Relaxed structures from a DFT study of Pt at the coincidence interface of Cu(111) with N-terminated TiN(111)

They can include metastable forms and reference structures, such as a clean host or a free molecule. Learned potentials proposed many of the starting structures, and made any amorphous part.

A periodic cell (Cu83N36PtTi27), relaxed in r2SCAN with the first 30 atoms held:
147
Lattice="7.5849 4.3791 0 -7.5849 4.3791 0 0 0 22.9093" pbc="T T T"
Ti -0.851 1.461 18.439
Ti -3.37 2.925 18.439
Ti 1.687 2.925 18.439
Ti -5.907 4.39 18.439
Ti -0.851 4.391 18.439
Ti 4.206 4.391 18.439
Ti -3.379 5.839 18.439
Ti 1.677 5.84 18.439
Ti -0.841 7.304 18.439
N -5.062 2.926 19.383
N -0.005 2.925 19.383
N 5.052 2.926 19.383
N -0.005 0.006 19.515
N -2.533 1.466 19.525
N 2.523 1.466 19.525
N -2.533 4.385 19.515
N 2.523 4.385 19.515
N -0.005 5.845 19.525
Cu -1.255 0.756 21.129
Cu -2.557 2.927 21.129
Cu 2.499 2.927 21.129
Cu -6.315 5.093 21.129
Cu -3.784 5.135 21.129
Cu -1.259 5.093 21.129
Cu 1.273 5.135 21.129
Cu 3.798 5.093 21.129
Cu -0.029 7.306 21.129
Cu -5.062 2.926 21.278
Cu -0.005 2.925 21.278
Cu 5.052 2.926 21.278
Cu -0.005 0.006 0.267
Cu -1.284 2.194 0.313
Cu 1.264 2.184 0.311
Cu 3.774 2.195 0.312
Cu -5.056 4.396 0.311
Cu -2.535 4.385 0.267
Cu 0.001 4.397 0.312
Cu 2.523 4.383 0.267
Cu 5.057 4.397 0.313
Cu -1.263 6.562 0.313
Cu 1.245 6.574 0.313
Cu 3.794 6.563 0.312
Cu -2.534 1.466 2.379
Cu -0.007 1.462 2.361
Cu 2.522 1.466 2.373
Cu -6.328 3.658 2.36
Cu -3.794 3.656 2.359
Cu -1.273 3.658 2.361
Cu 1.263 3.656 2.358
Cu 3.785 3.658 2.361
Cu 6.321 3.657 2.36
Cu -2.535 5.841 2.36
Cu -0.006 5.845 2.379
Cu 2.522 5.839 2.361
Cu -1.264 0.74 4.425
Cu 1.26 0.737 4.421
Cu -5.059 2.924 4.421
Cu -2.534 2.929 4.425
Cu -0.005 2.929 4.421
Cu 2.526 2.929 4.42
Cu 5.056 2.929 4.421
Cu -3.794 5.117 4.42
Cu -1.27 5.119 4.425
Cu 1.261 5.114 4.424
Cu 3.79 5.114 4.426
Cu 0 7.308 4.424
Cu -0.005 0.007 6.476
Cu -3.79 2.191 6.486
Cu -1.274 2.199 6.487
Cu 1.248 2.206 6.47
Cu 3.803 2.207 6.47
Cu -5.057 4.373 6.47
Cu -2.527 4.386 6.476
Cu -0.005 4.397 6.484
Cu 2.527 4.392 6.476
Cu 5.06 4.396 6.486
Cu -1.258 6.578 6.484
Cu 1.258 6.571 6.485
Cu -1.267 3.665 8.545
Cu 1.254 3.699 8.546
Cu 6.325 3.656 8.544
Cu -2.491 5.833 8.546
Cu 2.521 5.842 8.545
Cu 1.232 8.01 8.546
Cu -2.53 1.469 8.585
Cu -0.047 1.454 8.551
Pt 2.526 1.47 8.624
Cu -3.76 3.627 8.551
Cu 3.802 3.704 8.551
Cu -0.002 5.849 8.584
Cu -5.06 2.926 10.499
Cu -0.001 2.928 10.499
Cu 5.056 2.925 10.499
Cu -2.493 2.916 10.644
Cu -1.261 5.13 10.646
Cu 1.247 5.115 10.645
Cu 6.289 5.091 10.644
Cu 3.783 5.155 10.646
Cu 0.008 7.297 10.645
Cu 1.219 0.738 10.714
Cu 2.549 2.967 10.712
Cu -3.774 5.078 10.713
N 0 0.008 12.249
N -2.533 4.383 12.249
N 2.529 4.381 12.25
N -2.53 1.464 12.263
N 2.526 1.464 12.29
N -0.002 5.843 12.263
N -5.056 2.926 12.396
N -0.001 2.92 12.396
N 5.052 2.924 12.396
Ti -1.694 2.925 13.338
Ti 0.843 4.39 13.336
Ti 5.901 4.391 13.338
Ti -1.685 5.84 13.336
Ti 3.372 5.839 13.338
Ti 0.836 7.303 13.337
Ti 0.844 1.463 13.354
Ti 3.366 2.923 13.354
Ti -4.216 4.389 13.354
N -0.848 1.463 14.662
N -3.371 2.923 14.663
N 1.683 2.926 14.666
N -5.904 4.384 14.666
N -0.847 4.386 14.659
N 4.211 4.387 14.663
N -3.373 5.843 14.666
N 1.682 5.841 14.658
N -0.843 7.304 14.659
Ti -0.003 0.004 15.889
Ti -2.532 1.465 15.89
Ti 2.525 1.464 15.895
Ti -5.06 2.923 15.89
Ti -0.004 2.926 15.89
Ti 5.055 2.925 15.89
Ti -2.531 4.385 15.889
Ti 2.524 4.385 15.889
Ti -0.003 5.843 15.887
N 0.84 1.464 17.118
N -1.692 2.925 17.117
N 3.366 2.925 17.118
N -4.216 4.386 17.118
N 0.84 4.387 17.118
N 5.897 4.386 17.117
N -1.688 5.843 17.117
N 3.368 5.843 17.118
N 0.837 7.304 17.117

A periodic cell (Cu83N36PtTi27), relaxed in r2SCAN with the first 30 atoms held:
147
Lattice="7.5849 4.3791 0 -7.5849 4.3791 0 0 0 22.9093" pbc="T T T"
Ti -0.851 1.461 18.439
Ti -3.37 2.925 18.439
Ti 1.687 2.925 18.439
Ti -5.907 4.39 18.439
Ti -0.851 4.391 18.439
Ti 4.206 4.391 18.439
Ti -3.379 5.839 18.439
Ti 1.677 5.84 18.439
Ti -0.841 7.304 18.439
N -5.062 2.926 19.383
N -0.005 2.925 19.383
N 5.052 2.926 19.383
N -0.005 0.006 19.515
N -2.533 1.466 19.525
N 2.523 1.466 19.525
N -2.533 4.385 19.515
N 2.523 4.385 19.515
N -0.005 5.845 19.525
Cu -1.255 0.756 21.129
Cu -2.557 2.927 21.129
Cu 2.499 2.927 21.129
Cu -6.315 5.093 21.129
Cu -3.784 5.135 21.129
Cu -1.259 5.093 21.129
Cu 1.273 5.135 21.129
Cu 3.798 5.093 21.129
Cu -0.029 7.306 21.129
Cu -5.062 2.926 21.278
Cu -0.005 2.925 21.278
Cu 5.052 2.926 21.278
Cu -0.007 0.004 0.267
Cu -1.282 2.195 0.311
Cu 1.264 2.183 0.31
Cu 3.773 2.195 0.311
Cu -5.055 4.395 0.312
Cu -2.536 4.384 0.268
Cu 0 4.396 0.31
Cu 2.523 4.384 0.265
Cu 5.058 4.395 0.312
Cu -1.264 6.565 0.312
Cu 1.245 6.573 0.311
Cu 3.792 6.565 0.312
Cu -2.532 1.468 2.372
Cu -0.007 1.46 2.358
Cu 2.521 1.465 2.371
Cu -6.329 3.655 2.361
Cu -3.794 3.656 2.365
Cu -1.273 3.659 2.358
Cu 1.262 3.657 2.354
Cu 3.784 3.658 2.357
Cu 6.319 3.657 2.365
Cu -2.538 5.842 2.361
Cu -0.008 5.845 2.371
Cu 2.522 5.84 2.358
Cu -1.263 0.74 4.425
Cu 1.261 0.731 4.419
Cu -5.059 2.922 4.424
Cu -2.527 2.931 4.425
Cu -0.005 2.926 4.413
Cu 2.526 2.926 4.414
Cu 5.049 2.931 4.424
Cu -3.8 5.118 4.424
Cu -1.274 5.12 4.42
Cu 1.26 5.118 4.413
Cu 3.796 5.121 4.415
Cu -0.005 7.302 4.424
Cu 2.55 4.403 6.436
Cu -3.785 2.201 6.485
Cu -1.273 2.197 6.492
Cu 1.262 2.169 6.454
Cu 3.785 2.197 6.488
Cu -5.058 4.383 6.487
Cu -2.54 4.391 6.476
Cu -0.025 4.404 6.455
Cu 5.063 4.397 6.485
Cu 7.581 4.379 6.475
Cu -1.272 6.58 6.487
Cu 1.256 6.577 6.489
Cu -6.334 3.663 8.546
Cu -3.786 3.655 8.549
Pt 1.276 3.66 8.544
Cu 3.824 3.67 8.546
Cu 6.324 3.66 8.549
Cu -2.543 5.837 8.546
Cu 2.54 5.873 8.544
Cu -0.027 1.425 8.553
Cu -2.531 1.471 8.595
Cu -1.312 3.67 8.553
Cu -5.04 5.807 8.594
Cu -0.029 5.884 8.595
Cu -5.067 2.926 10.502
Cu -0.031 2.911 10.536
Cu 5.051 2.92 10.503
Cu 1.245 0.743 10.65
Cu -1.297 5.138 10.649
Cu 3.764 5.128 10.646
Cu -2.526 2.914 10.659
Cu 2.551 2.898 10.691
Cu -3.808 5.083 10.653
Cu 1.216 5.115 10.697
Cu 6.286 5.091 10.656
Cu 0.007 7.315 10.653
N -0.003 0.004 12.256
N -2.53 1.463 12.268
N 2.527 1.464 12.261
N -2.53 4.383 12.255
N 2.529 4.385 12.261
N -0.001 5.841 12.265
N -5.058 2.924 12.396
N -0.005 2.923 12.411
N 5.056 2.923 12.396
Ti 0.844 1.458 13.341
Ti -1.697 2.925 13.343
Ti 3.365 2.927 13.342
Ti -4.213 4.39 13.342
Ti 5.9 4.389 13.343
Ti -1.685 5.839 13.341
Ti 3.372 5.839 13.34
Ti 0.836 7.304 13.342
Ti 0.845 4.389 13.354
N -0.847 1.462 14.665
N -3.373 2.925 14.663
N 1.685 2.924 14.665
N -5.904 4.385 14.662
N -0.848 4.385 14.665
N 4.21 4.385 14.664
N -3.374 5.842 14.662
N 1.682 5.843 14.664
N -0.843 7.303 14.662
Ti -0.003 0.004 15.89
Ti -2.533 1.464 15.891
Ti 2.525 1.465 15.89
Ti -5.06 2.924 15.89
Ti -0.003 2.924 15.892
Ti 5.054 2.924 15.89
Ti -2.531 4.385 15.891
Ti 2.526 4.385 15.891
Ti -0.003 5.844 15.891
N 0.84 1.464 17.118
N -1.691 2.925 17.118
N 3.366 2.924 17.118
N -4.217 4.386 17.118
N 0.84 4.386 17.118
N 5.897 4.386 17.118
N -1.688 5.843 17.118
N 3.369 5.843 17.119
N 0.837 7.304 17.118

A periodic cell (Cu83N36PtTi27), relaxed in r2SCAN with the first 30 atoms held:
147
Lattice="7.5849 4.3791 0 -7.5849 4.3791 0 0 0 22.9093" pbc="T T T"
Ti -0.851 1.461 18.439
Ti -3.37 2.925 18.439
Ti 1.687 2.925 18.439
Ti -5.907 4.39 18.439
Ti -0.851 4.391 18.439
Ti 4.206 4.391 18.439
Ti -3.379 5.839 18.439
Ti 1.677 5.84 18.439
Ti -0.841 7.304 18.439
N -5.062 2.926 19.383
N -0.005 2.925 19.383
N 5.052 2.926 19.383
N -0.005 0.006 19.515
N -2.533 1.466 19.525
N 2.523 1.466 19.525
N -2.533 4.385 19.515
N 2.523 4.385 19.515
N -0.005 5.845 19.525
Cu -1.255 0.756 21.129
Cu -2.557 2.927 21.129
Cu 2.499 2.927 21.129
Cu -6.315 5.093 21.129
Cu -3.784 5.135 21.129
Cu -1.259 5.093 21.129
Cu 1.273 5.135 21.129
Cu 3.798 5.093 21.129
Cu -0.029 7.306 21.129
Cu -5.062 2.926 21.278
Cu -0.005 2.925 21.278
Cu 5.052 2.926 21.278
Cu -1.283 2.194 0.308
Cu 1.264 2.183 0.307
Cu 3.773 2.194 0.31
Cu -5.056 4.395 0.31
Cu -2.536 4.384 0.264
Cu 0.001 4.395 0.307
Cu 2.524 4.384 0.264
Cu 5.058 4.395 0.31
Cu 7.579 4.381 0.264
Cu -1.264 6.562 0.31
Cu 1.245 6.572 0.31
Cu 3.793 6.562 0.31
Cu -0.007 1.457 2.349
Cu -1.274 3.657 2.349
Cu 1.265 3.655 2.348
Cu -2.532 1.465 2.366
Cu 2.52 1.465 2.367
Cu -6.329 3.653 2.357
Cu -3.796 3.656 2.356
Cu 3.787 3.657 2.357
Cu 6.32 3.652 2.356
Cu -2.537 5.839 2.357
Cu -0.006 5.84 2.367
Cu 2.524 5.839 2.357
Cu -1.265 0.73 4.41
Cu 1.258 0.73 4.409
Cu -5.06 2.924 4.422
Cu -2.534 2.929 4.409
Cu -0.003 2.924 4.396
Cu 2.528 2.928 4.41
Cu 5.053 2.924 4.423
Cu -3.805 5.119 4.415
Cu -1.272 5.114 4.41
Cu 1.266 5.114 4.409
Cu 3.799 5.119 4.415
Cu -0.003 7.292 4.415
Cu -1.275 2.191 6.446
Cu 1.269 2.189 6.446
Cu -2.552 4.398 6.449
Cu -0.001 4.394 6.446
Cu 2.549 4.397 6.449
Cu -0.001 8.736 6.448
Cu -3.786 2.201 6.485
Cu 3.781 2.202 6.487
Cu -5.068 4.389 6.485
Cu 5.066 4.389 6.487
Cu -1.268 6.563 6.486
Cu 1.263 6.563 6.485
Cu -0.006 1.412 8.438
Cu -1.308 3.682 8.439
Cu 1.308 3.676 8.439
Cu -3.795 3.663 8.541
Cu 3.795 3.67 8.543
Cu -2.547 5.838 8.543
Cu 2.535 5.839 8.541
Cu -1.253 8.021 8.543
Cu 1.255 8.027 8.541
Cu -2.525 1.467 8.58
Cu 2.521 1.468 8.58
Cu -0.003 5.838 8.579
Pt -0.003 2.921 10.406
Cu -5.059 2.922 10.501
Cu 5.054 2.922 10.502
Cu -2.557 2.933 10.636
Cu 2.576 2.931 10.64
Cu -6.319 5.083 10.637
Cu -3.822 5.105 10.649
Cu 1.282 5.129 10.635
Cu 6.299 5.064 10.64
Cu -1.3 5.152 10.64
Cu 0.017 7.283 10.649
Cu 3.796 5.138 10.65
N 2.532 1.463 12.277
N -2.534 4.389 12.266
N 2.534 4.383 12.266
N -0.005 5.848 12.277
N 5.051 5.837 12.277
N -0.005 8.754 12.265
N -5.058 2.924 12.404
N -0.001 2.923 12.418
N 5.055 2.923 12.404
Ti 0.849 1.452 13.343
Ti -1.702 2.924 13.344
Ti 3.363 2.924 13.339
Ti -4.212 4.389 13.343
Ti 0.849 4.397 13.341
Ti 5.901 4.39 13.338
Ti -1.684 5.838 13.339
Ti 3.372 5.839 13.344
Ti 0.835 7.304 13.344
N -0.848 1.461 14.666
N -3.373 2.924 14.667
N 1.686 2.924 14.667
N -5.903 4.384 14.667
N -0.847 4.386 14.667
N 4.21 4.385 14.67
N -3.374 5.842 14.669
N 1.682 5.843 14.667
N -0.845 7.304 14.67
Ti -0.003 0.007 15.893
Ti -2.53 1.466 15.894
Ti 2.523 1.465 15.894
Ti -5.06 2.925 15.895
Ti -0.003 2.925 15.893
Ti 5.053 2.924 15.896
Ti -2.53 4.382 15.893
Ti 2.522 4.384 15.893
Ti -0.002 5.841 15.894
N 0.84 1.464 17.12
N -1.69 2.925 17.12
N 3.367 2.924 17.119
N -4.216 4.386 17.119
N 0.84 4.386 17.12
N 5.896 4.386 17.118
N -1.688 5.844 17.118
N 3.368 5.843 17.119
N 0.837 7.304 17.119

A periodic cell (Cu83N36PtTi27), relaxed in r2SCAN with the first 30 atoms held:
147
Lattice="7.5849 4.3791 0 -7.5849 4.3791 0 0 0 22.9093" pbc="T T T"
Ti -0.851 1.461 18.439
Ti -3.37 2.925 18.439
Ti 1.687 2.925 18.439
Ti -5.907 4.39 18.439
Ti -0.851 4.391 18.439
Ti 4.206 4.391 18.439
Ti -3.379 5.839 18.439
Ti 1.677 5.84 18.439
Ti -0.841 7.304 18.439
N -5.062 2.926 19.383
N -0.005 2.925 19.383
N 5.052 2.926 19.383
N -0.005 0.006 19.515
N -2.533 1.466 19.525
N 2.523 1.466 19.525
N -2.533 4.385 19.515
N 2.523 4.385 19.515
N -0.005 5.845 19.525
Cu -1.255 0.756 21.129
Cu -2.557 2.927 21.129
Cu 2.499 2.927 21.129
Cu -6.315 5.093 21.129
Cu -3.784 5.135 21.129
Cu -1.259 5.093 21.129
Cu 1.273 5.135 21.129
Cu 3.798 5.093 21.129
Cu -0.029 7.306 21.129
Cu -5.062 2.926 21.278
Cu -0.005 2.925 21.278
Cu 5.052 2.926 21.278
Cu -1.279 2.18 0.309
Cu 1.268 2.169 0.307
Cu -5.051 4.381 0.311
Cu -2.53 4.369 0.265
Cu 0.004 4.381 0.311
Cu 2.527 4.369 0.263
Cu 5.062 4.382 0.311
Cu -1.26 6.548 0.308
Cu 3.797 6.548 0.308
Cu -3.806 6.559 0.308
Cu 1.249 6.558 0.309
Cu -0.001 8.748 0.264
Cu 0.002 1.432 2.354
Cu -3.786 3.625 2.355
Cu -1.266 3.628 2.357
Cu 1.27 3.626 2.352
Cu 3.794 3.628 2.352
Cu -5.054 5.815 2.365
Cu -2.526 5.81 2.354
Cu 0.001 5.816 2.371
Cu 2.53 5.809 2.354
Cu 5.059 5.816 2.37
Cu -1.255 8.007 2.355
Cu 1.264 8.005 2.356
Cu -2.521 2.883 4.42
Cu 0.007 2.885 4.412
Cu 2.538 2.882 4.407
Cu -6.311 5.071 4.409
Cu -3.783 5.07 4.408
Cu -1.258 5.074 4.419
Cu 1.27 5.071 4.411
Cu 3.804 5.07 4.409
Cu 6.333 5.076 4.416
Cu -2.517 7.263 4.408
Cu 0.011 7.263 4.42
Cu 2.537 7.255 4.414
Cu 2.544 4.332 6.448
Cu -1.251 2.146 6.478
Cu 1.278 2.137 6.459
Cu -5.04 4.321 6.462
Cu -2.518 4.331 6.468
Cu 0.009 4.337 6.477
Cu 5.082 4.337 6.469
Cu -3.776 6.516 6.457
Cu -1.247 6.522 6.477
Cu 1.273 6.509 6.478
Cu 3.812 6.506 6.474
Cu 0.022 8.712 6.466
Cu 0.013 1.396 8.527
Cu -3.759 3.565 8.518
Cu -1.255 3.604 8.539
Cu 1.281 3.603 8.492
Cu 3.828 3.614 8.482
Cu -5.035 5.729 8.503
Cu -2.506 5.773 8.524
Cu 2.542 5.766 8.533
Cu -1.223 7.974 8.531
Cu 1.275 7.957 8.524
Cu 0.012 5.777 8.578
Cu 5.089 5.777 8.569
Cu -0.002 2.862 10.499
Cu -2.458 7.241 10.495
Cu 2.547 7.231 10.492
Cu -2.479 2.831 10.622
Pt 2.591 2.801 10.556
Cu -6.349 5.004 10.611
Cu -3.732 4.96 10.591
Cu 1.266 5.048 10.639
Cu 6.34 5.027 10.635
Cu -1.251 5.06 10.649
Cu 3.821 5.089 10.633
Cu 0.039 7.212 10.627
N -0.006 0.012 12.258
N -2.535 1.469 12.261
N 2.518 1.469 12.315
N -2.543 4.389 12.253
N 2.507 4.411 12.302
N -0.001 5.848 12.266
N -5.062 2.936 12.394
N -0.011 2.936 12.406
N 5.06 2.933 12.4
Ti 0.829 1.469 13.349
Ti -1.701 2.933 13.327
Ti 3.357 2.938 13.333
Ti -4.219 4.399 13.346
Ti 5.892 4.397 13.342
Ti -1.694 5.848 13.33
Ti 3.365 5.851 13.338
Ti 0.827 7.313 13.333
Ti 0.83 4.402 13.367
N -0.853 1.47 14.666
N -3.376 2.932 14.667
N 1.682 2.932 14.673
N -5.908 4.392 14.667
N -0.855 4.393 14.667
N 4.209 4.393 14.668
N -3.375 5.851 14.668
N 1.678 5.854 14.668
N -0.844 7.31 14.662
Ti -0.003 0.011 15.891
Ti -2.531 1.473 15.894
Ti 2.524 1.471 15.894
Ti -5.062 2.93 15.891
Ti -0.008 2.929 15.896
Ti 5.056 2.93 15.892
Ti -2.53 4.388 15.893
Ti 2.526 4.392 15.894
Ti -0.005 5.851 15.892
N 0.84 1.467 17.119
N -1.692 2.928 17.122
N 3.366 2.929 17.118
N -4.218 4.39 17.119
N 0.839 4.39 17.119
N 5.895 4.389 17.118
N -1.689 5.847 17.119
N 3.367 5.847 17.119
N 0.836 7.308 17.119

A slab (Cu83N36PtTi27), relaxed in r2SCAN with the first 30 atoms held:
147
Lattice="7.5849 4.3791 0 -7.5849 4.3791 0 0 0 34.14" pbc="T T F"
Ti -0.851 1.46 12.562
Ti -3.37 2.925 12.562
Ti 1.687 2.925 12.562
Ti -5.908 4.39 12.562
Ti -0.851 4.39 12.562
Ti 4.206 4.39 12.562
Ti -3.38 5.839 12.562
Ti 1.677 5.839 12.562
Ti -0.842 7.304 12.562
N -5.062 2.925 13.506
N -0.005 2.925 13.506
N 5.052 2.925 13.506
N -0.005 0.006 13.638
N -2.534 1.465 13.649
N 2.523 1.465 13.649
N -2.534 4.385 13.638
N 2.523 4.385 13.638
N -0.005 5.844 13.649
Cu -1.256 0.756 15.253
Cu -2.558 2.927 15.253
Cu 2.499 2.927 15.253
Cu -6.316 5.093 15.253
Cu -3.784 5.134 15.253
Cu -1.259 5.093 15.253
Cu 1.273 5.135 15.253
Cu 3.798 5.093 15.253
Cu -0.029 7.306 15.253
Cu -5.062 2.925 15.401
Cu -0.005 2.925 15.401
Cu 5.052 2.925 15.401
N -0.006 0.006 6.5
N -2.534 1.466 6.5
N 2.522 1.466 6.5
N -5.063 2.925 6.5
N -0.006 2.925 6.5
N 5.051 2.926 6.5
N -2.534 4.385 6.5
N 2.522 4.385 6.5
N -0.006 5.845 6.5
Ti 0.837 1.466 7.308
Ti -1.692 2.926 7.307
Ti 3.365 2.926 7.307
Ti -4.22 4.385 7.307
Ti 0.837 4.385 7.307
Ti 5.893 4.385 7.308
Ti -1.692 5.845 7.308
Ti 3.365 5.845 7.308
Ti 0.837 7.305 7.307
N -0.849 1.465 8.845
N -3.376 2.925 8.845
N 1.681 2.925 8.845
N -5.905 4.385 8.845
N -0.849 4.386 8.845
N 4.208 4.386 8.845
N -3.377 5.844 8.845
N 1.679 5.844 8.845
N -0.848 7.304 8.845
Ti -0.005 0.005 9.991
Ti -2.534 1.465 9.991
Ti 2.523 1.465 9.991
Ti -5.062 2.924 9.992
Ti -0.005 2.924 9.992
Ti 5.051 2.924 9.992
Ti -2.533 4.384 9.991
Ti 2.523 4.384 9.991
Ti -0.005 5.844 9.991
N 0.838 1.465 11.236
N -1.691 2.924 11.236
N 3.366 2.925 11.236
N -4.219 4.384 11.236
N 0.837 4.384 11.236
N 5.894 4.384 11.236
N -1.69 5.844 11.236
N 3.366 5.844 11.236
N 0.838 7.304 11.236
Cu -0.006 0.005 17.307
Cu -2.534 4.385 17.307
Cu 2.523 4.385 17.307
Cu -1.282 2.196 17.353
Cu 1.264 2.184 17.353
Cu 3.774 2.196 17.353
Cu -5.055 4.395 17.353
Cu 0.001 4.396 17.353
Cu 5.058 4.395 17.353
Cu -1.264 6.563 17.353
Cu 1.246 6.575 17.353
Cu 3.793 6.563 17.353
Cu -2.534 1.466 19.423
Cu -0.008 1.46 19.408
Cu 2.522 1.464 19.422
Cu -6.33 3.657 19.408
Cu -3.794 3.655 19.408
Cu -1.274 3.658 19.408
Cu 1.262 3.657 19.407
Cu 3.784 3.658 19.407
Cu 6.32 3.657 19.408
Cu -2.536 5.839 19.408
Cu -0.007 5.845 19.422
Cu 2.521 5.84 19.408
Cu -1.268 0.736 21.481
Cu 1.258 0.734 21.478
Cu -5.061 2.926 21.473
Cu -2.533 2.927 21.481
Cu -0.006 2.927 21.469
Cu 2.524 2.927 21.474
Cu 5.053 2.926 21.468
Cu -3.796 5.114 21.477
Cu -1.27 5.115 21.481
Cu 1.26 5.116 21.477
Cu 3.787 5.116 21.477
Cu -0.004 7.306 21.481
Cu -0.003 0.008 23.546
Cu -3.796 2.197 23.544
Cu -1.266 2.198 23.545
Cu 1.259 2.197 23.536
Cu 3.791 2.197 23.535
Cu -5.059 4.387 23.543
Cu -2.531 4.387 23.546
Cu -0.003 4.387 23.543
Cu 2.525 4.388 23.537
Cu 5.053 4.386 23.543
Cu -1.268 6.577 23.545
Cu 1.262 6.577 23.545
Cu -2.533 1.468 25.605
Cu -0.006 1.466 25.605
Cu -6.325 3.658 25.605
Cu -3.795 3.658 25.605
Cu -1.268 3.656 25.605
Cu 1.247 3.665 25.586
Cu 3.802 3.664 25.585
Cu 6.317 3.655 25.606
Cu -5.06 5.831 25.585
Cu -2.53 5.845 25.605
Cu -0.002 5.848 25.604
Cu 2.525 5.849 25.605
Cu -1.267 0.738 27.645
Cu -2.535 2.925 27.642
Cu -1.275 5.117 27.644
Cu -0.007 7.305 27.642
Cu 2.522 7.299 27.644
Cu -0.037 2.928 27.671
Pt 2.522 2.925 27.696
Cu -6.34 5.087 27.671
Cu -3.786 5.086 27.67
Cu 1.239 5.14 27.67
Cu 3.804 5.14 27.67
Cu -2.504 7.308 27.671

A slab (Cu83N36PtTi27), relaxed in r2SCAN with the first 30 atoms held:
147
Lattice="7.5849 4.3791 0 -7.5849 4.3791 0 0 0 34.14" pbc="T T F"
Ti -0.851 1.46 12.562
Ti -3.37 2.925 12.562
Ti 1.687 2.925 12.562
Ti -5.908 4.39 12.562
Ti -0.851 4.39 12.562
Ti 4.206 4.39 12.562
Ti -3.38 5.839 12.562
Ti 1.677 5.839 12.562
Ti -0.842 7.304 12.562
N -5.062 2.925 13.506
N -0.005 2.925 13.506
N 5.052 2.925 13.506
N -0.005 0.006 13.638
N -2.534 1.465 13.649
N 2.523 1.465 13.649
N -2.534 4.385 13.638
N 2.523 4.385 13.638
N -0.005 5.844 13.649
Cu -1.256 0.756 15.253
Cu -2.558 2.927 15.253
Cu 2.499 2.927 15.253
Cu -6.316 5.093 15.253
Cu -3.784 5.134 15.253
Cu -1.259 5.093 15.253
Cu 1.273 5.135 15.253
Cu 3.798 5.093 15.253
Cu -0.029 7.306 15.253
Cu -5.062 2.925 15.401
Cu -0.005 2.925 15.401
Cu 5.052 2.925 15.401
N -0.006 0.006 6.502
N -2.534 1.466 6.502
N 2.522 1.466 6.502
N -5.063 2.925 6.502
N -0.006 2.925 6.502
N 5.05 2.925 6.502
N -2.534 4.385 6.502
N 2.522 4.385 6.502
N -0.006 5.845 6.502
Ti 0.837 1.466 7.309
Ti -1.692 2.925 7.309
Ti 3.365 2.925 7.309
Ti -4.22 4.385 7.309
Ti 0.837 4.385 7.309
Ti 5.893 4.385 7.309
Ti -1.692 5.845 7.309
Ti 3.365 5.845 7.309
Ti 0.837 7.305 7.309
N -0.849 1.465 8.846
N -3.376 2.925 8.846
N 1.681 2.925 8.846
N -5.905 4.386 8.846
N -0.849 4.386 8.846
N 4.208 4.386 8.846
N -3.377 5.844 8.846
N 1.679 5.844 8.846
N -0.848 7.305 8.846
Ti -0.005 0.005 9.991
Ti -2.533 1.465 9.992
Ti 2.523 1.465 9.992
Ti -5.062 2.924 9.993
Ti -0.005 2.924 9.993
Ti 5.051 2.924 9.993
Ti -2.533 4.384 9.992
Ti 2.523 4.384 9.991
Ti -0.005 5.844 9.992
N 0.838 1.465 11.237
N -1.69 2.924 11.236
N 3.366 2.924 11.236
N -4.219 4.384 11.236
N 0.837 4.384 11.236
N 5.894 4.384 11.236
N -1.69 5.844 11.236
N 3.366 5.844 11.237
N 0.838 7.304 11.236
Cu -0.005 0.006 17.307
Cu -2.534 4.385 17.307
Cu 2.523 4.384 17.307
Cu -1.283 2.196 17.354
Cu 1.264 2.184 17.351
Cu 3.774 2.196 17.351
Cu -5.055 4.396 17.351
Cu 0.001 4.397 17.354
Cu 5.059 4.396 17.354
Cu -1.263 6.564 17.354
Cu 1.246 6.574 17.354
Cu 3.793 6.562 17.354
Cu -2.534 1.465 19.427
Cu -0.008 1.461 19.406
Cu 2.522 1.465 19.419
Cu -6.329 3.657 19.406
Cu -3.794 3.655 19.405
Cu -1.275 3.659 19.41
Cu 1.262 3.656 19.405
Cu 3.784 3.658 19.405
Cu 6.322 3.657 19.41
Cu -2.535 5.841 19.405
Cu -0.006 5.844 19.427
Cu 2.521 5.838 19.41
Cu -1.264 0.739 21.483
Cu 1.258 0.736 21.473
Cu -5.06 2.921 21.469
Cu -2.535 2.928 21.483
Cu -0.008 2.93 21.469
Cu 2.525 2.929 21.472
Cu 5.059 2.93 21.468
Cu -3.793 5.115 21.472
Cu -1.272 5.119 21.483
Cu 1.26 5.112 21.483
Cu 3.789 5.111 21.483
Cu 0.001 7.307 21.483
Cu -0.003 0.007 23.549
Cu -3.794 2.191 23.548
Cu -1.272 2.201 23.548
Cu 1.242 2.209 23.517
Cu 3.81 2.209 23.516
Cu -5.058 4.364 23.517
Cu -2.529 4.386 23.549
Cu -0.008 4.391 23.548
Cu 2.526 4.389 23.549
Cu 5.061 4.391 23.547
Cu -1.26 6.58 23.547
Cu 1.263 6.57 23.548
Cu -2.529 1.468 25.619
Cu -0.043 1.468 25.62
Pt 2.527 1.468 25.63
Cu -3.773 3.622 25.62
Cu -1.266 3.658 25.618
Cu 1.242 3.694 25.62
Cu 3.812 3.694 25.62
Cu 6.32 3.658 25.618
Cu -2.488 5.847 25.62
Cu -0.002 5.848 25.619
Cu 2.527 5.846 25.617
Cu 1.242 8 25.62
Cu 1.225 0.716 27.71
Cu -5.061 2.921 27.672
Cu -2.523 2.922 27.675
Cu -0.008 2.929 27.672
Cu 5.058 2.929 27.673
Cu 2.525 2.967 27.71
Cu -3.761 5.096 27.71
Cu -1.26 5.11 27.674
Cu 1.261 5.126 27.675
Cu 3.787 5.126 27.674
Cu 6.308 5.11 27.676
Cu -0.013 7.301 27.676
